Relaxed point defects in Cd5S12Li12Hg (C2)

Each is one defect in a periodic cell, named by the atoms that it adds and removes. Nearby atoms may have rearranged, and its site needn't be the most stable one. Unless it was free, the lattice is the bulk crystal's, which may come from another functional.

S in place of one Li atom (Cd40Hg8Li95S97, charge -1), loosely relaxed in r2SCAN+rVV10:
240
Lattice="0 -11.5415 0 11.4465 -5.7708 0.1035 -0.2532 0 35.2342" pbc="T T T"
Cd 5.7 -11.558 0.049
Cd 2.843 -2.889 0.023
Cd 11.431 -11.548 0.127
Cd 8.581 -8.665 0.085
Cd 5.723 -5.771 0.051
Cd 11.429 -5.792 0.109
S 4.253 -12.982 1.533
S 1.409 -10.12 1.5
S 7.128 -10.12 1.539
S 4.245 -7.209 1.494
S 1.382 -4.302 1.506
S 9.99 -13.013 1.582
S 9.983 -7.223 1.595
S 7.139 -4.333 1.562
Cd 5.647 -8.68 2.992
Cd 2.836 -5.735 3.008
Cd 11.395 -14.474 3.126
Cd 2.783 -11.575 3.071
Cd 8.521 -11.583 3.078
Cd 8.566 -5.764 3.114
Cd 5.679 -2.888 3.053
Cd 11.385 -8.656 3.157
S 1.395 -7.205 4.445
S 4.256 -10.111 4.505
S 7.018 -7.204 4.482
S 4.238 -4.317 4.549
S 9.997 -15.92 4.633
S 7.075 -12.995 4.588
S 9.937 -10.152 4.58
S 1.323 -1.434 4.575
Cd 8.357 -8.734 5.983
Cd 2.848 -8.598 5.997
Cd 8.528 -14.456 6.083
Cd 5.576 -11.585 6.095
Cd 11.362 -11.625 6.094
Cd 5.689 -5.743 6.075
Cd 2.759 -2.902 6.064
Cd 11.392 -5.774 6.335
S 1.419 -9.961 7.525
S 9.717 -7.288 7.493
S 4.272 -7.2 7.624
S 1.383 -4.456 7.573
S 4.118 -12.986 7.682
S 9.919 -13.01 7.682
S 7.007 -10.135 7.651
S 7.089 -4.316 7.674
Li 11.1 -8.913 8.545
Li 2.541 -11.55 8.896
Li 8.46 -11.55 8.91
Li 5.644 -8.637 8.939
Li 2.819 -5.809 8.903
Li 5.589 -2.888 8.903
Li 11.31 -14.565 8.969
Li 2.776 -8.648 9.026
Li 8.684 -5.713 8.956
Li 8.447 -14.384 9.134
Li 11.36 -11.641 9.127
Li 5.528 -11.528 9.097
Li 8.448 -8.641 9.067
Li 5.714 -5.787 9.077
Li 2.659 -2.893 9.158
S 0.449 -1.27 9.5
S 7.005 -12.941 10.423
S 9.9 -10.155 10.39
S 4.232 -9.998 10.434
S 1.346 -7.211 10.383
S 7.101 -7.197 10.438
S 4.245 -4.391 10.409
S 9.818 -15.701 10.518
S 1.957 -1.436 10.948
Li -0.082 -11.465 11.486
Li -0.045 -2.796 11.499
Li 5.66 -14.409 11.793
Li 5.662 -11.504 11.839
Li 8.486 -11.529 11.804
Li 2.764 -8.571 11.805
Li 5.662 -8.615 11.807
Li 8.532 -8.636 11.813
Li 2.769 -5.827 11.774
Li 5.662 -5.768 11.842
Li 8.51 -5.706 11.8
Li 11.308 -14.377 11.861
Li 8.454 -14.347 11.889
Li 11.347 -11.511 11.886
Li 2.975 -11.25 12.002
Li 2.994 -3.156 12.031
S 1.348 -10 13.22
S 9.95 -7.185 13.186
S 1.358 -4.382 13.229
S 4.259 -12.964 13.31
S 9.91 -12.929 13.313
S 7.08 -10.07 13.257
S 4.223 -7.19 13.253
S 7.049 -4.297 13.28
Li -0.03 -11.565 14.453
Li -0.027 -2.804 14.452
Li 2.837 -8.668 14.626
Li 8.581 -8.656 14.615
Li -0.027 -8.565 14.595
Li 5.71 -8.584 14.631
Li -0.026 -5.798 14.62
Li 2.843 -5.714 14.625
Li 8.573 -5.708 14.607
Li 8.564 -14.454 14.673
Li 5.722 -14.349 14.677
Li 5.729 -11.564 14.673
Li 2.819 -11.467 14.67
Li 8.568 -11.44 14.662
Li 5.701 -5.791 14.651
Li 2.819 -2.91 14.688
S 1.391 -1.414 15.847
S 4.316 -10.066 15.939
S 1.448 -7.191 15.938
S 7.186 -7.189 15.944
S 10.035 -15.873 15.955
S 7.207 -12.95 15.99
S 10.039 -10.029 15.965
S 4.313 -4.311 15.951
Hg 2.727 -10.075 17.647
Hg 5.602 -12.972 17.678
Hg 11.307 -12.98 17.739
Hg 8.448 -10.072 17.67
Hg 5.599 -7.206 17.658
Hg 11.271 -7.207 17.673
Hg 2.724 -4.34 17.654
Hg 8.448 -4.331 17.666
S 4.037 -12.984 19.418
S 1.18 -10.091 19.402
S 6.905 -10.099 19.438
S 4.048 -7.213 19.414
S 1.176 -4.335 19.407
S 6.908 -4.327 19.435
S 9.759 -12.985 19.491
S 9.765 -7.214 19.474
Li 8.371 -14.478 20.722
Li 5.511 -14.382 20.699
Li 5.509 -11.586 20.693
Li 2.65 -11.494 20.68
Li 8.371 -11.491 20.73
Li 2.652 -8.698 20.674
Li 8.372 -8.701 20.717
Li 5.515 -8.611 20.701
Li 5.515 -5.813 20.691
Li 11.236 -5.817 20.743
Li 2.652 -5.728 20.684
Li 8.373 -5.725 20.724
Li 2.649 -2.932 20.672
Li 11.233 -14.38 20.767
Li 11.231 -11.589 20.759
Li 11.235 -8.608 20.753
S 6.996 -12.985 22.132
S 4.138 -10.098 22.107
S 1.277 -7.215 22.088
S 6.998 -7.213 22.131
S 4.139 -4.329 22.107
S 1.276 -1.443 22.082
S 9.86 -15.873 22.161
S 9.858 -10.097 22.162
Li -0.159 -11.539 23.447
Li 5.564 -14.43 23.537
Li 8.426 -14.423 23.524
Li 2.703 -11.545 23.512
Li 5.564 -11.538 23.499
Li -0.159 -8.661 23.49
Li 2.704 -8.654 23.477
Li 5.565 -8.659 23.537
Li 8.425 -8.652 23.524
Li -0.159 -5.766 23.451
Li 2.703 -5.774 23.515
Li 5.565 -5.768 23.498
Li -0.159 -2.888 23.486
Li 2.703 -2.882 23.473
Li 8.425 -11.545 23.563
Li 8.425 -5.774 23.562
S 4.124 -12.985 24.915
S 1.262 -10.1 24.891
S 6.985 -10.099 24.941
S 4.125 -7.214 24.917
S 1.262 -4.328 24.89
S 6.986 -4.328 24.941
S 9.847 -12.984 24.968
S 9.846 -7.214 24.968
Li -0.178 -11.544 26.203
Li 2.684 -8.658 26.23
Li -0.177 -5.773 26.204
Li 2.684 -2.887 26.229
Li 8.407 -14.429 26.28
Li 5.545 -11.543 26.254
Li 8.407 -8.658 26.28
Li 5.546 -5.772 26.255
Li 5.544 -14.428 26.417
Li 2.682 -11.543 26.392
Li 8.406 -11.542 26.443
Li -0.179 -8.657 26.366
Li 5.545 -8.657 26.417
Li 2.683 -5.772 26.393
Li 8.406 -5.772 26.443
Li -0.179 -2.886 26.364
S 1.241 -7.215 27.636
S 1.24 -1.445 27.635
S 9.826 -15.871 27.713
S 6.964 -12.985 27.686
S 4.102 -10.099 27.661
S 9.827 -10.1 27.713
S 6.964 -7.215 27.687
S 4.103 -4.329 27.661
Cd -0.203 -11.543 29.212
Cd 2.657 -8.657 29.238
Cd -0.204 -5.773 29.213
Cd 2.656 -2.888 29.236
Cd 8.379 -14.429 29.288
Cd 5.521 -11.542 29.262
Cd 8.382 -8.657 29.288
Cd 5.52 -5.772 29.262
S 4.069 -12.987 30.745
S 1.211 -10.097 30.722
S 1.217 -4.33 30.724
S 9.792 -12.986 30.801
S 6.942 -10.099 30.776
S 4.071 -7.212 30.75
S 9.8 -7.221 30.799
S 6.939 -4.332 30.774
Cd 2.625 -11.543 32.248
Cd 11.206 -14.431 32.328
Cd 8.351 -11.545 32.308
Cd 5.489 -8.66 32.28
Cd 11.212 -8.667 32.329
Cd 2.625 -5.775 32.258
Cd 8.356 -5.775 32.299
Cd 5.488 -2.891 32.27
S 1.166 -7.21 33.731
S 1.18 -1.446 33.72
S 9.77 -15.879 33.808
S 6.901 -12.992 33.779
S 4.039 -10.104 33.758
S 9.773 -10.106 33.812
S 6.915 -7.219 33.785
S 4.043 -4.327 33.754
Cd 8.318 -14.438 35.304
Cd 2.575 -8.67 35.251

S in place of one Hg atom (Cd40Hg7Li96S97, charge +2), relaxed in r2SCAN+rVV10:
240
Lattice="0 -11.5415 0 11.4465 -5.7708 0.1035 -0.2532 0 35.2342" pbc="T T T"
Cd 2.861 -8.658 0.024
Cd 2.86 -2.887 0.023
Cd 0 0 -0.001
Cd 8.583 -14.427 0.076
Cd 11.445 -11.544 0.102
Cd 8.585 -8.656 0.075
S 4.275 -12.983 1.541
S 1.413 -10.097 1.518
S 4.276 -7.211 1.541
S 1.414 -4.327 1.517
S 9.998 -12.983 1.597
S 7.136 -10.098 1.566
S 9.999 -7.21 1.594
S 7.138 -4.326 1.569
Cd 2.831 -11.542 3.035
Cd 2.831 -5.771 3.037
Cd 11.414 -14.427 3.113
Cd 8.551 -11.54 3.088
Cd 5.692 -8.656 3.06
Cd 11.415 -8.655 3.112
Cd 8.553 -5.769 3.088
Cd 5.691 -2.884 3.059
S 1.383 -7.213 4.527
S 1.386 -1.441 4.527
S 9.969 -15.867 4.605
S 7.104 -12.982 4.579
S 4.246 -10.099 4.553
S 9.968 -10.095 4.604
S 7.108 -7.211 4.579
S 4.246 -4.324 4.554
Cd 2.798 -8.659 6.038
Cd 2.802 -2.883 6.041
Cd 8.521 -14.425 6.089
Cd 5.66 -11.542 6.069
Cd 11.385 -11.539 6.114
Cd 8.522 -8.656 6.092
Cd 5.661 -5.77 6.064
Cd 11.385 -5.772 6.116
S 4.214 -12.98 7.644
S 1.355 -10.102 7.613
S 4.213 -7.212 7.636
S 1.351 -4.322 7.613
S 9.938 -12.981 7.686
S 7.075 -10.097 7.667
S 9.939 -7.213 7.693
S 7.074 -4.324 7.664
Li 11.357 -14.426 8.95
Li 2.774 -11.539 8.891
Li 8.496 -11.541 8.934
Li 5.631 -8.654 8.907
Li 2.77 -5.768 8.869
Li 8.494 -5.767 8.922
Li 5.634 -2.882 8.909
Li 2.771 -8.656 9.042
Li 11.356 -8.654 8.963
Li 2.768 -2.881 9.05
Li 8.494 -14.42 9.092
Li 5.632 -11.537 9.075
Li 11.354 -11.54 9.116
Li 8.492 -8.656 9.094
Li 5.628 -5.767 9.067
Li 11.358 -5.772 9.123
S 7.054 -12.98 10.432
S 4.184 -10.094 10.411
S 1.326 -7.215 10.372
S 7.041 -7.214 10.426
S 4.181 -4.329 10.406
S 1.332 -1.439 10.394
S 9.919 -15.858 10.45
S 9.917 -10.104 10.456
Li 2.737 -5.782 11.729
Li 8.469 -14.424 11.843
Li 11.331 -14.417 11.838
Li 2.753 -11.537 11.778
Li 5.609 -11.536 11.83
Li 8.466 -11.534 11.819
Li 2.741 -8.651 11.802
Li 5.608 -8.665 11.789
Li 8.469 -8.654 11.835
Li 11.331 -8.665 11.833
Li 5.6 -5.766 11.82
Li 8.473 -5.77 11.773
Li 2.753 -2.883 11.814
Li 5.604 -2.881 11.783
Li 11.335 -17.291 11.872
Li 11.33 -11.549 11.876
S 4.171 -12.978 13.227
S 7.031 -10.09 13.241
S 1.307 -10.047 13.241
S 9.913 -7.215 13.229
S 1.309 -4.369 13.231
S 7.018 -4.332 13.217
S 9.901 -12.98 13.297
S 4.147 -7.22 13.252
Li 8.48 -5.772 14.526
Li 2.9 -5.626 14.474
Li 8.479 -14.49 14.634
Li 5.656 -14.378 14.62
Li 5.665 -11.582 14.64
Li 2.813 -11.478 14.608
Li 2.787 -8.692 14.645
Li 8.526 -8.679 14.619
Li 5.688 -8.602 14.631
Li 5.686 -5.818 14.639
Li 2.809 -2.91 14.632
Li -0.046 -2.811 14.571
Li -0.041 -0.082 14.553
Li 11.29 -14.405 14.684
Li 8.5 -11.464 14.669
Li 11.26 -11.524 14.702
S 9.914 -15.986 15.857
S 7.146 -12.991 15.931
S 4.275 -10.067 15.914
S 9.978 -10.016 15.929
S 7.159 -7.2 15.935
S 4.275 -4.354 15.903
S 1.435 -1.429 15.884
S 1.011 -7.104 16.354
Hg 8.358 -4.501 17.599
Hg -0.127 -1.483 17.618
S 11.29 -13.913 17.729
Hg 5.611 -13.001 17.679
Hg 2.836 -10.261 17.735
Hg 8.447 -10.052 17.677
Hg 5.586 -7.237 17.66
Hg 2.751 -4.281 17.663
S 10.157 -12.855 19.015
S 4.033 -12.96 19.4
S 6.918 -10.119 19.434
S 4.047 -7.218 19.405
S 6.919 -4.29 19.42
S 1.215 -4.237 19.407
S 1.275 -10.204 19.473
S 9.755 -7.192 19.451
Li -0.065 -5.741 20.645
Li 5.506 -14.366 20.706
Li 8.41 -14.45 20.685
Li 5.508 -11.582 20.701
Li 2.713 -8.711 20.704
Li 8.383 -8.676 20.708
Li -0.097 -8.623 20.663
Li 5.536 -8.601 20.72
Li 5.528 -5.806 20.695
Li 2.694 -5.686 20.668
Li 8.379 -5.698 20.733
Li 2.668 -2.899 20.718
Li 2.711 -11.533 20.811
Li 11.238 -8.573 20.769
Li 11.232 -5.844 20.784
Li 8.3 -11.396 20.858
S 1.294 -7.202 22.041
S 9.887 -15.811 22.094
S 7.046 -12.984 22.082
S 4.174 -10.097 22.118
S 9.884 -10.132 22.107
S 7.022 -7.202 22.108
S 4.162 -4.312 22.093
S 1.279 -1.437 22.105
Li 5.586 -14.431 23.548
Li 8.451 -14.416 23.533
Li -0.142 -11.514 23.465
Li 5.593 -11.532 23.517
Li -0.138 -8.641 23.504
Li 2.725 -8.647 23.496
Li 8.44 -8.648 23.524
Li -0.138 -5.772 23.464
Li 2.728 -5.758 23.521
Li 5.585 -5.76 23.506
Li -0.138 -2.888 23.507
Li 2.724 -2.877 23.501
Li 2.72 -11.536 23.567
Li 8.455 -11.547 23.609
Li 5.59 -8.646 23.557
Li 8.44 -5.762 23.562
S 4.152 -12.98 24.909
S 1.273 -10.083 24.886
S 7.012 -10.096 24.93
S 4.14 -7.204 24.903
S 9.861 -7.205 24.942
S 1.277 -4.328 24.879
S 7.01 -4.319 24.924
S 9.867 -12.981 24.963
Li -0.164 -11.539 26.214
Li 2.7 -8.646 26.245
Li -0.161 -5.766 26.22
Li 2.702 -2.882 26.242
Li 8.423 -14.424 26.294
Li 5.566 -11.535 26.27
Li 8.425 -8.648 26.287
Li 5.562 -5.763 26.261
Li 5.563 -14.422 26.433
Li 2.699 -11.535 26.418
Li -0.164 -8.652 26.391
Li 5.56 -8.649 26.431
Li 2.698 -5.767 26.407
Li -0.163 -2.88 26.377
Li 8.423 -11.536 26.471
Li 8.42 -5.765 26.45
S 1.256 -7.207 27.65
S 1.255 -1.44 27.643
S 9.838 -15.87 27.722
S 6.98 -12.981 27.699
S 4.12 -10.091 27.671
S 9.842 -10.09 27.723
S 6.98 -7.207 27.692
S 4.118 -4.324 27.668
Cd -0.193 -11.542 29.219
Cd 2.67 -8.655 29.248
Cd -0.193 -5.766 29.221
Cd 2.669 -2.887 29.245
Cd 8.393 -14.428 29.298
Cd 5.531 -11.54 29.272
Cd 8.39 -8.652 29.296
Cd 5.53 -5.771 29.268
S 1.223 -10.099 30.731
S 1.223 -4.326 30.735
S 4.084 -12.981 30.757
S 9.809 -12.981 30.809
S 6.947 -10.096 30.784
S 4.087 -7.21 30.759
S 9.808 -7.212 30.811
S 6.945 -4.329 30.783
Cd 2.638 -11.543 32.249
Cd -0.222 -8.656 32.221
Cd 2.639 -5.772 32.248
Cd -0.224 -2.885 32.222
Cd 5.499 -14.428 32.271
Cd 8.362 -11.541 32.299
Cd 5.501 -8.655 32.273
Cd 8.362 -5.771 32.301
S 1.194 -7.212 33.743
S 1.191 -1.442 33.743
S 9.778 -15.868 33.822
S 6.915 -12.983 33.792
S 4.055 -10.096 33.766
S 9.778 -10.097 33.82
S 6.916 -7.213 33.793
S 4.054 -4.327 33.767
Cd 5.469 -11.543 35.281
Cd 5.47 -5.771 35.282

S in place of one Hg atom (Cd40Hg7Li96S97, charge +1, atomic moments summing to 0.7 μB), relaxed in r2SCAN+rVV10:
240
Lattice="0 -11.5415 0 11.4465 -5.7708 0.1035 -0.2532 0 35.2342" pbc="T T T"
Cd 5.722 -11.543 0.049
Cd 2.861 -8.658 0.025
Cd 2.86 -2.887 0.025
Cd -0.001 0 0.001
Cd 8.584 -14.426 0.078
Cd 11.445 -11.543 0.104
Cd 8.585 -8.656 0.077
Cd 5.723 -5.771 0.05
S 4.275 -12.982 1.545
S 1.413 -10.096 1.523
S 4.275 -7.21 1.545
S 1.414 -4.327 1.521
S 9.998 -12.982 1.601
S 7.136 -10.097 1.57
S 9.999 -7.209 1.599
S 7.137 -4.326 1.573
Cd 2.829 -11.542 3.036
Cd 2.829 -5.771 3.038
Cd 11.413 -14.427 3.115
Cd 8.55 -11.541 3.09
Cd 5.69 -8.656 3.062
Cd 11.414 -8.655 3.114
Cd 8.552 -5.77 3.09
Cd 5.689 -2.885 3.061
S 1.381 -7.212 4.535
S 1.384 -1.441 4.535
S 9.968 -15.868 4.613
S 7.103 -12.982 4.586
S 4.245 -10.099 4.561
S 9.966 -10.096 4.612
S 7.106 -7.212 4.587
S 4.245 -4.324 4.561
Cd 2.796 -8.659 6.038
Cd 2.8 -2.884 6.041
Cd 8.52 -14.426 6.088
Cd 5.659 -11.543 6.067
Cd 11.383 -11.54 6.115
Cd 8.52 -8.656 6.091
Cd 5.659 -5.771 6.063
Cd 11.383 -5.772 6.116
S 1.354 -10.101 7.623
S 4.211 -7.212 7.646
S 1.349 -4.323 7.623
S 4.212 -12.981 7.653
S 9.936 -12.982 7.696
S 7.073 -10.098 7.676
S 9.937 -7.213 7.703
S 7.072 -4.324 7.674
Li 11.355 -14.426 8.949
Li 2.772 -11.539 8.887
Li 8.494 -11.542 8.93
Li 5.629 -8.655 8.903
Li 2.767 -5.769 8.866
Li 8.492 -5.768 8.92
Li 5.631 -2.882 8.905
Li 2.769 -8.656 9.041
Li 11.354 -8.655 8.959
Li 2.766 -2.881 9.046
Li 8.492 -14.421 9.09
Li 5.629 -11.537 9.073
Li 11.352 -11.542 9.115
Li 8.49 -8.657 9.091
Li 5.626 -5.768 9.064
Li 11.356 -5.772 9.12
S 7.05 -12.981 10.434
S 4.18 -10.094 10.414
S 1.322 -7.215 10.377
S 7.037 -7.215 10.428
S 4.177 -4.329 10.408
S 1.33 -1.439 10.396
S 9.916 -15.859 10.453
S 9.913 -10.106 10.456
Li 2.733 -5.781 11.728
Li 8.465 -14.424 11.841
Li 11.326 -14.417 11.841
Li 2.748 -11.536 11.775
Li 5.605 -11.537 11.826
Li 8.463 -11.537 11.816
Li 2.737 -8.652 11.802
Li 5.603 -8.664 11.786
Li 8.466 -8.657 11.829
Li 11.327 -8.667 11.827
Li 5.595 -5.767 11.816
Li 8.469 -5.772 11.769
Li 2.748 -2.882 11.809
Li 5.6 -2.882 11.778
Li 11.33 -17.292 11.868
Li 11.325 -11.55 11.875
S 4.165 -12.977 13.226
S 7.023 -10.091 13.237
S 1.301 -10.047 13.241
S 9.907 -7.223 13.219
S 1.304 -4.367 13.226
S 7.01 -4.334 13.213
S 9.893 -12.98 13.293
S 4.138 -7.219 13.252
Li 8.478 -5.778 14.524
Li 2.883 -5.631 14.48
Li -0.051 -0.087 14.544
Li 8.477 -14.497 14.631
Li 5.651 -14.378 14.614
Li 5.655 -11.579 14.641
Li 2.803 -11.475 14.606
Li 8.517 -8.68 14.612
Li 5.674 -8.607 14.627
Li 5.677 -5.819 14.634
Li 2.803 -2.911 14.625
Li -0.055 -2.814 14.564
Li 11.281 -14.401 14.696
Li 8.495 -11.466 14.663
Li 11.257 -11.529 14.706
Li 2.771 -8.684 14.654
S 9.908 -16.001 15.837
S 7.138 -12.992 15.923
S 4.26 -10.066 15.916
S 9.966 -10.014 15.922
S 7.144 -7.207 15.925
S 4.268 -4.352 15.898
S 1.427 -1.432 15.877
S 1.022 -7.076 16.329
Hg 8.376 -4.48 17.598
Hg -0.127 -1.47 17.618
S 11.286 -13.862 17.722
Hg 5.611 -13.002 17.679
Hg 2.813 -10.24 17.734
Hg 8.447 -10.054 17.678
Hg 5.584 -7.237 17.659
Hg 2.749 -4.282 17.662
S 10.151 -12.829 19.041
S 4.049 -12.969 19.411
S 6.924 -10.116 19.44
S 4.056 -7.218 19.414
S 6.935 -4.29 19.42
S 1.228 -4.236 19.417
S 1.281 -10.218 19.494
S 9.765 -7.196 19.46
Li -0.088 -8.62 20.646
Li -0.062 -5.747 20.64
Li 5.521 -14.371 20.709
Li 8.428 -14.442 20.675
Li 5.516 -11.583 20.705
Li 2.715 -8.719 20.706
Li 8.39 -8.677 20.713
Li 5.541 -8.602 20.725
Li 5.538 -5.803 20.694
Li 2.7 -5.689 20.674
Li 8.39 -5.696 20.733
Li 2.678 -2.901 20.724
Li 2.713 -11.539 20.81
Li 11.247 -8.576 20.775
Li 11.244 -5.849 20.791
Li 8.314 -11.399 20.852
S 1.303 -7.203 22.046
S 9.893 -15.812 22.097
S 7.055 -12.983 22.084
S 4.181 -10.099 22.124
S 9.888 -10.13 22.113
S 7.027 -7.201 22.112
S 4.171 -4.314 22.099
S 1.286 -1.445 22.117
Li 8.456 -14.418 23.532
Li -0.138 -11.516 23.467
Li 5.598 -11.533 23.52
Li -0.133 -8.641 23.498
Li 2.729 -8.648 23.496
Li 8.445 -8.648 23.527
Li -0.133 -5.774 23.463
Li 2.731 -5.761 23.523
Li 5.588 -5.761 23.509
Li -0.135 -2.89 23.511
Li 2.727 -2.881 23.506
Li 5.591 -14.43 23.55
Li 2.723 -11.538 23.568
Li 8.46 -11.546 23.609
Li 5.593 -8.647 23.56
Li 8.445 -5.76 23.563
S 4.156 -12.981 24.908
S 1.277 -10.084 24.884
S 7.016 -10.096 24.93
S 4.144 -7.205 24.903
S 9.863 -7.205 24.941
S 1.28 -4.33 24.88
S 7.013 -4.319 24.923
S 9.87 -12.981 24.961
Li -0.162 -11.539 26.216
Li 2.702 -8.647 26.247
Li -0.159 -5.767 26.222
Li 2.703 -2.883 26.245
Li 8.425 -14.423 26.295
Li 5.568 -11.535 26.273
Li 8.427 -8.648 26.291
Li 5.564 -5.763 26.264
Li 5.565 -14.422 26.433
Li 2.701 -11.535 26.417
Li -0.162 -8.652 26.388
Li 5.562 -8.649 26.432
Li 2.7 -5.768 26.407
Li 8.421 -5.765 26.45
Li -0.161 -2.881 26.377
Li 8.426 -11.536 26.47
S 1.257 -7.208 27.64
S 1.256 -1.44 27.634
S 9.84 -15.869 27.712
S 6.982 -12.981 27.69
S 4.122 -10.092 27.662
S 9.844 -10.09 27.714
S 6.981 -7.207 27.683
S 4.12 -4.324 27.66
Cd -0.192 -11.542 29.22
Cd 2.671 -8.656 29.249
Cd -0.191 -5.767 29.222
Cd 2.671 -2.887 29.246
Cd 8.395 -14.428 29.299
Cd 5.532 -11.54 29.274
Cd 8.392 -8.652 29.297
Cd 5.532 -5.771 29.27
S 4.086 -12.981 30.75
S 1.225 -10.098 30.724
S 1.225 -4.325 30.727
S 9.811 -12.981 30.801
S 6.949 -10.096 30.776
S 4.088 -7.21 30.751
S 9.81 -7.211 30.803
S 6.947 -4.328 30.775
Cd 2.639 -11.543 32.25
Cd -0.222 -8.656 32.223
Cd 2.64 -5.771 32.249
Cd -0.222 -2.884 32.223
Cd 5.501 -14.428 32.273
Cd 8.364 -11.541 32.3
Cd 5.503 -8.656 32.274
Cd 8.364 -5.77 32.301
S 1.194 -7.211 33.738
S 1.191 -1.441 33.739
S 9.778 -15.868 33.817
S 6.916 -12.982 33.788
S 4.056 -10.096 33.762
S 9.779 -10.096 33.816
S 6.917 -7.212 33.789
S 4.055 -4.327 33.763
